Relaxed point defects in SnZnP2 (C2)

Each is one defect in a periodic cell, named by the atoms that it adds and removes. Nearby atoms may have rearranged, and its site needn't be the most stable one. Unless it was free, the lattice is the bulk crystal's, which may come from another functional.

One Zn vacancy (P32Sn16Zn15), relaxed in r2SCAN:
63
Lattice="0 -11.3202 0 7.9718 5.6601 -7.9987 8.017 -5.6601 7.9882" pbc="T T T"
Sn 8.1 -5.268 -7.653
P 8.062 1.422 -6.108
Sn 6.277 -3.012 -5.999
Sn 6.033 2.907 -5.984
Zn 9.928 2.886 -5.987
P 8 -5.695 -4.063
P 10.003 -1.421 -4.137
P 9.852 -6.976 -4.04
Zn 11.896 -5.668 -3.995
P 5.835 -1.423 -3.972
Sn 7.892 -0.012 -4.026
P 6.117 -6.949 -3.87
P 7.882 -4.389 -2.193
Zn 6.018 -8.489 -2.059
P 4.073 -4.27 -2.141
P 12.1 -4.223 -2.112
Sn 10.003 -2.865 -2.079
Zn 5.95 -2.836 -2.098
P 4.084 1.45 -2.143
P 12.073 1.417 -2.126
Sn 9.967 -8.524 -2.044
P 7.888 -9.932 -1.911
P 5.942 -7.154 -0.055
P 14.044 -7.095 -0.075
P 6.121 -1.479 -0.14
P 14.121 -1.344 -0.108
Sn 4.042 -0.031 -0.095
Sn 11.97 -11.29 -0.005
P 1.844 -7.059 0.009
Sn 3.902 -5.585 -0.013
Sn 7.976 -5.642 0.036
Sn 12.072 -5.601 0.007
Zn 15.898 -5.647 -0.041
P 1.979 -1.481 0.007
P 9.893 -1.449 0.023
Zn 7.991 -0.027 -0.009
P 10.009 -7.147 0.115
P 8.084 -9.915 1.887
Zn 2.275 -8.32 1.899
P 3.896 -9.975 2.039
Sn 5.985 -2.836 1.989
Zn 9.998 -2.822 1.951
P 11.949 -9.861 2.054
Sn 5.993 -8.517 2.131
Zn 10.012 -8.517 2.116
P 3.867 -4.217 2.117
P 8.086 -4.243 2.108
P 11.939 -4.179 2.101
P 10.12 -12.724 3.86
Zn 12.07 -11.307 3.917
P 9.996 -6.983 3.871
Sn 7.993 -11.327 3.981
Zn 7.993 -5.752 4.032
Zn 4.017 -5.708 3.986
Zn 11.954 -5.69 3.968
P 5.87 -12.737 4.069
P 5.976 -6.988 4.081
Sn 9.957 -14.184 5.916
Sn 10.012 -8.476 5.853
Zn 6.049 -8.426 5.923
P 7.898 -4.283 5.918
Zn 6.037 -14.134 6.002
P 7.922 -9.891 6.054
